Relaxed structures from a DFT study of a regular Si-O bond near the interface of SiO2 on Si(001)

They can include metastable forms and reference structures, such as a clean host or a free molecule. Learned potentials proposed many of the starting structures, and made any amorphous part.

A reaction's end (H8O87Si166), relaxed in HSE06:
261
Lattice="12.1738 0 0 0 12.1738 0 -0.3008 0.1299 29.8115" pbc="T T T"
O 0.958 8.329 0.03
O 5.976 6.076 0.128
Si 9.367 11.261 0.143
O 3.819 1.378 0.252
Si 2.452 8.954 0.412
O 10.43 10.111 0.515
Si 2.267 0.922 0.565
Si 4.485 5.557 0.643
Si 5.296 1.919 0.724
Si 7.464 6.618 0.688
Si 11.717 7.682 0.65
Si 7.125 10.572 0.66
Si 11.908 3.912 0.764
Si 9.563 3.295 0.929
O 9.871 0.324 1.035
Si 2.325 10.982 1.702
Si 3.518 7.345 1.829
Si 7.209 8.591 1.949
Si 10.911 9.436 1.948
Si 6.118 0.081 1.952
Si 1.119 2.436 1.97
Si 12.1 5.877 2.003
Si 4.821 3.743 2.08
Si 8.415 4.977 2.062
Si 9.662 1.404 2.245
Si 5.324 8.017 3.247
Si 0.52 10.42 3.185
Si 4.175 11.564 3.164
Si 2.921 3.149 3.329
Si 1.767 6.65 3.269
Si 9.04 9.099 3.349
Si 6.64 4.293 3.424
Si 10.25 5.565 3.406
Si 7.805 0.696 3.458
Si 11.587 1.786 3.467
Si 3.546 1.228 4.572
Si 5.992 6.191 4.648
Si 1.131 8.555 4.557
Si 4.754 9.81 4.641
Si 10.879 3.686 4.702
Si 2.365 4.928 4.732
Si 8.444 10.968 4.685
Si -0.046 12.114 4.74
Si 7.203 2.493 4.802
Si 9.655 7.353 4.776
Si 1.783 0.618 6.03
Si 5.329 1.847 6.028
Si 4.203 5.545 6.043
Si 11.526 7.983 6.03
Si 2.933 9.166 5.984
Si 6.595 10.379 6.021
Si 9.066 3.083 6.084
Si 0.521 4.317 6.054
Si 7.8 6.747 6.064
Si 10.26 11.566 6.06
Si 5.986 0.036 7.382
Si 9.665 1.241 7.405
Si 1.142 2.466 7.373
Si 4.777 3.695 7.382
Si 8.431 4.914 7.413
Si -0.074 6.147 7.396
Si 3.569 7.366 7.385
Si 7.208 8.571 7.412
Si 10.882 9.767 7.427
Si 2.362 10.975 7.392
Si 7.816 0.657 8.74
Si 11.491 1.87 8.744
Si 2.957 3.101 8.735
Si 10.267 5.535 8.749
Si 1.75 6.741 8.747
Si 6.604 4.286 8.754
Si 5.394 7.951 8.767
Si 9.043 9.157 8.774
Si 0.531 10.409 8.765
Si 4.178 11.587 8.753
Si -0.077 0.07 10.12
Si 3.566 1.272 10.079
Si 7.226 2.48 10.12
Si 10.893 3.706 10.103
Si 2.366 4.917 10.109
Si 5.997 6.106 10.125
Si 9.633 7.317 10.134
Si 1.122 8.56 10.094
Si 4.802 9.779 10.115
Si 8.433 11.013 10.096
Si 2.958 9.156 11.423
Si 1.749 0.706 11.462
Si 5.382 1.865 11.451
Si 9.059 3.122 11.465
Si 0.558 4.296 11.469
Si 4.176 5.51 11.496
Si 7.816 6.694 11.513
Si 11.472 7.936 11.455
Si 6.625 10.404 11.471
Si 10.249 11.644 11.452
Si 2.358 11.005 12.715
Si 6.005 0.065 12.821
Si 9.671 1.316 12.817
Si 4.771 3.66 12.846
Si -0.052 6.112 12.812
Si 3.561 7.365 12.82
Si 7.212 8.561 12.811
Si 10.822 9.779 12.754
Si 1.172 2.511 12.894
Si 8.444 4.881 12.921
Si 0.516 10.388 14
Si 4.145 11.579 14.108
Si 7.829 0.759 14.163
Si 11.477 1.928 14.209
Si 6.557 4.232 14.247
Si 10.349 5.511 14.216
Si 1.765 6.709 14.186
Si 5.38 8 14.168
Si 9.022 9.192 14.161
Si 3.011 3.066 14.308
Si 1.157 8.62 15.398
Si 8.384 11.08 15.448
Si -0.098 12.167 15.375
Si 5.982 6.162 15.464
Si 9.772 7.397 15.51
Si 4.784 9.825 15.543
Si 3.581 1.126 15.593
Si 2.44 4.957 15.631
Si 7.107 2.411 15.722
Si 10.887 3.702 15.672
Si 7.937 6.584 16.655
Si 10.318 11.42 16.706
Si 1.765 0.15 16.762
Si 11.462 8.5 16.771
Si 2.834 9.414 16.801
Si 6.444 10.965 16.772
Si 8.825 3.538 16.9
Si 5.503 1.069 16.989
Si 0.577 4.46 16.972
Si 4.294 5.609 16.992
O 8.314 5.079 17.185
O 10.81 9.932 17.213
O 2.281 10.866 17.318
O 0.142 5.945 17.509
H 4.752 4.381 17.709
H 10.107 0.097 17.905
O 7.696 7.634 17.87
O 1.227 0.907 18.098
O 3.032 8.44 18.115
O 1.101 3.519 18.212
O 6.869 10.198 18.175
O -0.112 8.117 18.328
O 9.005 2.953 18.423
Si 4.108 7.33 18.63
Si 6.956 8.709 18.804
O 10.714 4.835 18.909
Si 11.474 6.314 18.903
H 11.664 8.748 18.943
Si 1.549 2.191 19.012
O 5.454 8.161 18.978
Si 4.561 1.334 19.205
O 10.123 7.219 19.191
O 3.159 2.198 19.274
H 9.35 6.731 19.48
Si 9.616 3.916 19.589
O 4.262 12.007 19.785
O 3.718 6.695 20.1
O 5.634 2.059 20.181
O 0.32 6.272 20.161
O 7.765 8.779 20.196
O 8.466 4.804 20.315
O 0.667 2.018 20.365
O 10.363 3.047 20.682
H 2.097 11.005 20.651
O 6.097 5.736 20.782
H 2.402 7.833 21.009
O 8.017 1.319 21.071
Si 3.444 11.387 21.067
Si 11.476 2.045 21.227
O 8.736 11.028 21.173
O 10.666 0.629 21.262
Si 4.71 6.341 21.358
Si 6.598 1.968 21.476
Si 7.33 4.934 21.452
Si 8.089 9.605 21.548
Si 0.517 6.897 21.622
O 1.701 7.994 21.647
Si 9.127 0.317 21.698
O 4.202 10.104 21.691
O 6.857 3.482 21.978
O 11.347 7.648 22.086
O 3.373 0.362 22.206
O 5.019 7.682 22.19
O 4.026 5.206 22.273
O 6.7 9.767 22.338
O 9.139 8.886 22.513
O 0.791 5.652 22.618
Si 5.204 9.233 22.596
O 5.884 1.102 22.654
O 11.807 2.582 22.717
O 7.822 5.789 22.737
Si 4.355 1.144 23.214
O 3.906 2.686 23.175
O 10.001 4.527 23.2
Si 10.38 8.182 23.239
O 9.001 0.472 23.307
Si 3.89 4.237 23.559
Si 11.029 3.458 23.836
Si 8.978 5.591 23.856
O 9.767 6.969 24.125
Si 1.082 5.292 24.153
O 11.227 9.142 24.234
O 4.954 9.399 24.195
O 2.483 4.529 24.272
O 11.284 0.205 24.492
Si 9.837 0.903 24.612
O 5.062 4.524 24.644
O 4.242 0.455 24.683
O 10.107 2.487 24.736
O -0.055 4.273 24.707
O 1.119 6.649 25.011
O 1.689 11.991 24.964
O 4.796 7.042 25.161
O 8.393 5.062 25.258
Si 5.417 8.5 25.465
O 7.041 8.511 25.623
Si 0.219 12.133 25.625
Si 11.163 9.357 25.845
Si 3.081 12.271 25.756
O 9.057 0.45 25.928
Si 4.954 5.597 25.851
O 9.578 9.412 26.138
O -0.239 10.719 26.306
Si 1.115 7.354 26.459
O 2.249 8.508 26.496
O 0.318 1.284 26.593
O 11.86 8.109 26.625
Si 8.057 9.263 26.644
O 2.908 1.38 26.737
Si 7.761 5.054 26.738
O 6.293 5.719 26.73
O 3.294 10.995 26.717
O 3.699 5.189 26.763
O 7.456 10.753 26.848
O 4.795 8.974 26.886
O 7.467 3.544 27.21
Si 8.278 12.095 27.215
Si 3.298 9.474 27.252
Si 1.561 1.909 27.472
O 1.754 3.53 27.63
O 1.405 6.184 27.56
O 8.731 5.876 27.748
O 7.276 1.035 27.794
Si 2.492 4.984 27.804
O 8.143 8.457 28.039
Si 7.288 2.517 28.433
O 9.323 11.729 28.39
Si 8.73 7.141 28.794
O 2.986 9.389 28.84
O 1.285 1.205 28.905
H -0.17 4.276 29.166
H 6.037 10.492 29.23
O 5.895 2.603 29.269
O 3.169 5.166 29.268
O 10.252 7.424 29.341
O 8.554 2.814 29.383
